Relaxed structures: P42/mnm MgF2(110) on F-43m CdSe(110)

4 cells of MgF2(110) on 3 of CdSe(110), with [001] along [001]; the film is strained by +0.9% and −0.1% in the plane and −0.1% along its normal. The learned potential PET-MAD placed the film on the substrate, for up to three pairs of terminations. DFT then relaxed up to 6 Å on each side of the interface, with the rest of the substrate held and the rest of the film rigid, and the same atoms of each slab alone.

The interface (33 Cd, 96 F, 48 Mg and 33 Se atoms), relaxed in r2SCAN+rVV10:
210
Lattice="0 6.1109 0 -12.9632 0 0 0 0 56" pbc="T T F"
Se -10.797 1.693 6.692
Se -6.476 1.693 6.692
Se -2.155 1.693 6.692
Cd -12.958 0.479 7.424
Cd -8.637 0.479 7.424
Cd -4.316 0.479 7.424
Cd -10.798 3.071 8.917
Cd -6.477 3.071 8.917
Cd -2.156 3.071 8.917
Se -12.96 4.598 9.086
Se -8.639 4.598 9.086
Se -4.318 4.598 9.086
Cd -12.958 0.041 11.243
Cd -8.637 0.041 11.243
Cd -4.316 0.041 11.243
Se -10.798 1.574 11.154
Se -6.477 1.574 11.154
Se -2.156 1.574 11.154
Cd -10.803 3.055 13.349
Cd -6.482 3.055 13.349
Cd -2.16 3.055 13.349
Se -8.642 4.583 13.349
Se -4.321 4.583 13.349
Se 0 4.583 13.349
Cd -8.642 0 15.509
Cd -4.321 0 15.509
Cd 0 0 15.509
Se -10.803 1.528 15.509
Se -6.482 1.528 15.509
Se -2.16 1.528 15.509
Cd -10.803 3.055 17.67
Cd -6.482 3.055 17.67
Cd -2.16 3.055 17.67
Se -8.642 4.583 17.67
Se -4.321 4.583 17.67
Se 0 4.583 17.67
Cd -8.642 0 19.83
Cd -4.321 0 19.83
Cd 0 0 19.83
Se -10.803 1.528 19.83
Se -6.482 1.528 19.83
Se -2.16 1.528 19.83
Cd -10.803 3.055 21.991
Cd -6.482 3.055 21.991
Cd -2.16 3.055 21.991
Se -8.642 4.583 21.991
Se -4.321 4.583 21.991
Se 0 4.583 21.991
Cd -0.006 0.16 23.983
Se -10.717 1.506 24.112
Se -2.258 1.506 24.112
Cd -8.556 6.063 24.186
Cd -4.419 6.062 24.186
Se -6.487 1.616 24.281
Se -0.012 4.402 25.871
Cd -10.711 3.084 26.256
Cd -2.276 3.083 26.256
Se -8.593 4.639 26.446
Se -4.394 4.639 26.447
Cd -6.494 2.999 26.606
Cd -0.017 0.274 27.414
Cd -8.823 0.397 28.329
Cd -4.173 0.397 28.331
Se -11.074 1.653 28.387
Se -1.921 1.653 28.39
Se -6.498 1.566 28.885
F -9.572 5.612 30.458
F -3.427 5.612 30.458
F -9.46 2.522 30.584
F -3.537 2.522 30.583
F -11.739 4.06 31.557
F -1.263 4.06 31.56
F -11.739 0.979 31.652
Mg -9.72 1.013 31.715
Mg -3.281 1.013 31.716
F -1.263 0.979 31.656
Mg -6.501 2.503 31.718
Mg -9.703 4.061 31.652
F -7.721 4.084 31.742
F -5.281 4.084 31.739
Mg -3.299 4.061 31.651
Mg -0.019 2.518 31.752
Mg -0.019 5.573 31.83
F -7.748 0.957 31.881
F -5.253 0.958 31.881
Mg -6.501 5.583 31.915
F -9.818 5.564 33.019
F -3.187 5.564 33.02
F -9.838 2.548 33.056
F -3.167 2.549 33.057
F -6.499 2.538 33.732
F -0.019 2.534 33.708
F -0.018 5.565 33.743
F -6.499 5.561 33.815
F -11.031 0.991 35.028
F -8.472 0.996 35.005
Mg -6.501 1.007 35.025
F -4.53 0.996 35.008
F -1.971 0.991 35.023
Mg -0.02 0.998 35.036
Mg -9.75 2.526 35.006
Mg -3.252 2.526 35.006
F -8.471 4.049 35.018
Mg -6.501 4.036 35.044
F -4.531 4.049 35.021
Mg -0.02 4.045 35.048
F -11.032 4.054 35.046
F -1.97 4.054 35.042
Mg -9.745 5.575 34.999
Mg -3.257 5.575 34.999
F -6.503 2.522 36.305
F -0.021 2.522 36.305
F -6.503 5.577 36.305
F -0.021 5.577 36.305
F -9.739 2.522 36.993
F -3.257 2.522 36.993
F -9.739 5.577 36.993
F -3.257 5.577 36.993
F -11.705 0.99 38.27
Mg -9.741 0.994 38.268
F -7.777 0.999 38.267
F -5.223 0.99 38.27
Mg -3.26 0.994 38.268
F -1.296 0.999 38.267
Mg -6.5 2.522 38.268
Mg -0.018 2.522 38.268
F -11.705 4.045 38.27
Mg -9.741 4.05 38.268
F -5.223 4.045 38.27
Mg -3.26 4.05 38.268
F -7.777 4.054 38.267
F -1.296 4.054 38.267
Mg -6.5 5.578 38.268
Mg -0.018 5.578 38.268
F -9.744 2.522 39.543
F -3.262 2.522 39.543
F -9.744 5.577 39.543
F -3.262 5.577 39.543
F -6.498 2.522 40.232
F -0.016 2.522 40.232
F -6.498 5.577 40.232
F -0.016 5.577 40.232
F -11.018 0.999 41.505
F -8.464 0.99 41.508
Mg -6.5 0.994 41.507
F -4.537 0.999 41.505
F -1.982 0.99 41.508
Mg -0.019 0.994 41.507
Mg -9.741 2.522 41.507
Mg -3.259 2.522 41.507
F -8.464 4.045 41.508
Mg -6.5 4.05 41.507
F -1.982 4.045 41.508
Mg -0.019 4.05 41.507
F -11.018 4.054 41.505
F -4.537 4.054 41.505
Mg -9.741 5.578 41.507
Mg -3.259 5.578 41.507
F -6.503 2.522 42.782
F -0.021 2.522 42.782
F -6.503 5.577 42.782
F -0.021 5.577 42.782
F -9.739 2.522 43.47
F -3.257 2.522 43.47
F -9.739 5.577 43.47
F -3.257 5.577 43.47
Mg -9.742 0.994 44.715
Mg -3.26 0.994 44.715
Mg -9.742 4.05 44.715
Mg -3.26 4.05 44.715
F -11.7 0.993 44.755
F -7.785 0.993 44.761
F -5.218 0.993 44.755
F -1.303 0.993 44.761
Mg -6.501 2.521 44.794
Mg -0.02 2.521 44.794
F -11.7 4.048 44.755
F -7.785 4.049 44.761
F -5.218 4.048 44.755
F -1.303 4.049 44.761
Mg -6.501 5.577 44.794
Mg -0.02 5.577 44.794
F -9.736 2.521 46.007
F -3.255 2.521 46.007
F -9.736 5.577 46.007
F -3.255 5.577 46.007
F -6.5 2.522 46.764
F -0.019 2.522 46.764
F -6.5 5.578 46.764
F -0.019 5.578 46.764
Mg -9.741 2.523 47.913
Mg -3.259 2.523 47.913
Mg -9.741 5.579 47.913
Mg -3.259 5.579 47.913
F -10.964 0.995 48.12
F -8.516 0.995 48.121
F -4.482 0.995 48.12
F -2.035 0.995 48.121
F -10.964 4.05 48.12
F -4.482 4.05 48.12
F -8.516 4.051 48.121
F -2.035 4.051 48.121
Mg -6.5 0.996 48.171
Mg -0.018 0.996 48.171
Mg -6.5 4.052 48.171
Mg -0.018 4.052 48.171
F -6.499 2.524 49.314
F -0.018 2.524 49.314
F -6.499 5.579 49.314
F -0.018 5.579 49.314

The strained slab of P42/mnm MgF2(110) alone (96 F and 48 Mg atoms), relaxed in r2SCAN+rVV10:
144
Lattice="0 6.1109 0 -12.9632 0 0 0 0 32" pbc="T T F"
F -9.745 2.515 6.578
F -3.262 2.516 6.578
F -9.744 5.571 6.578
F -3.261 5.571 6.578
Mg -9.745 0.988 7.703
Mg -3.263 0.988 7.703
Mg -9.745 4.043 7.703
Mg -3.263 4.043 7.703
F -11.763 0.987 7.77
F -7.727 0.988 7.773
F -5.281 0.987 7.769
F -1.246 0.988 7.773
F -11.763 4.043 7.77
F -7.727 4.043 7.773
F -5.281 4.043 7.77
F -1.245 4.043 7.773
Mg -6.504 2.515 7.966
Mg -0.022 2.515 7.966
Mg -6.504 5.571 7.966
Mg -0.023 5.571 7.966
F -9.745 2.515 9.124
F -3.265 2.515 9.124
F -9.745 5.57 9.124
F -3.265 5.571 9.124
F -6.502 2.515 9.878
F -0.021 2.515 9.879
F -6.503 5.57 9.879
F -0.022 5.57 9.879
F -11.027 0.987 11.134
F -8.461 0.987 11.129
F -4.546 0.987 11.133
F -1.98 0.987 11.129
Mg -9.744 2.514 11.091
Mg -3.263 2.514 11.091
F -11.027 4.042 11.134
F -8.461 4.042 11.129
F -4.546 4.042 11.133
F -1.98 4.042 11.129
Mg -9.744 5.57 11.091
Mg -3.263 5.57 11.091
Mg -6.504 0.987 11.17
Mg -0.022 0.987 11.17
Mg -6.504 4.042 11.17
Mg -0.022 4.042 11.17
F -6.505 2.514 12.416
F -0.024 2.514 12.416
F -6.505 5.57 12.416
F -0.024 5.57 12.416
F -9.741 2.515 13.104
F -3.259 2.515 13.104
F -9.741 5.57 13.104
F -3.259 5.57 13.104
F -11.707 0.983 14.381
Mg -9.744 0.987 14.38
F -7.78 0.992 14.378
F -5.225 0.983 14.381
Mg -3.262 0.987 14.38
F -1.298 0.992 14.378
Mg -6.502 2.515 14.379
Mg -0.021 2.515 14.379
F -11.707 4.038 14.381
Mg -9.744 4.042 14.38
F -7.78 4.047 14.378
F -5.225 4.038 14.381
Mg -3.262 4.042 14.38
F -1.298 4.047 14.378
Mg -6.502 5.571 14.379
Mg -0.021 5.571 14.379
F -9.746 2.514 15.655
F -3.264 2.514 15.655
F -9.746 5.57 15.655
F -3.264 5.57 15.655
F -6.5 2.515 16.343
F -0.019 2.515 16.343
F -6.5 5.57 16.343
F -0.019 5.57 16.343
F -11.021 0.992 17.616
F -8.466 0.983 17.619
Mg -6.503 0.987 17.618
F -4.539 0.992 17.616
F -1.985 0.983 17.619
Mg -0.021 0.987 17.618
Mg -9.743 2.515 17.618
Mg -3.261 2.515 17.618
F -11.021 4.047 17.616
F -8.466 4.038 17.619
Mg -6.503 4.042 17.618
F -4.539 4.047 17.616
F -1.985 4.038 17.619
Mg -0.021 4.042 17.618
Mg -9.743 5.571 17.618
Mg -3.261 5.571 17.618
F -6.505 2.514 18.893
F -0.024 2.514 18.893
F -6.505 5.57 18.893
F -0.024 5.57 18.893
F -9.741 2.515 19.581
F -3.259 2.515 19.581
F -9.741 5.57 19.581
F -3.259 5.57 19.581
Mg -9.744 0.987 20.826
Mg -3.263 0.987 20.826
Mg -9.744 4.043 20.826
Mg -3.263 4.043 20.826
F -11.702 0.986 20.866
F -7.787 0.986 20.872
F -5.221 0.986 20.866
F -1.306 0.986 20.872
Mg -6.504 2.514 20.905
Mg -0.022 2.514 20.905
F -11.702 4.041 20.866
F -7.787 4.042 20.872
F -5.221 4.041 20.866
F -1.306 4.042 20.872
Mg -6.504 5.57 20.905
Mg -0.022 5.57 20.905
F -9.739 2.514 22.118
F -3.257 2.514 22.118
F -9.739 5.57 22.118
F -3.257 5.57 22.118
F -6.503 2.515 22.875
F -0.021 2.515 22.875
F -6.503 5.571 22.875
F -0.021 5.571 22.875
Mg -9.743 2.516 24.024
Mg -3.261 2.516 24.024
Mg -9.743 5.572 24.024
Mg -3.261 5.572 24.024
F -10.966 0.987 24.231
F -8.519 0.988 24.232
F -4.485 0.987 24.231
F -2.037 0.988 24.232
F -10.966 4.043 24.231
F -8.519 4.044 24.232
F -4.485 4.043 24.231
F -2.037 4.044 24.232
Mg -6.502 0.989 24.282
Mg -0.02 0.989 24.282
Mg -6.502 4.045 24.282
Mg -0.02 4.045 24.282
F -6.501 2.517 25.425
F -0.02 2.517 25.425
F -6.501 5.572 25.425
F -0.02 5.572 25.425
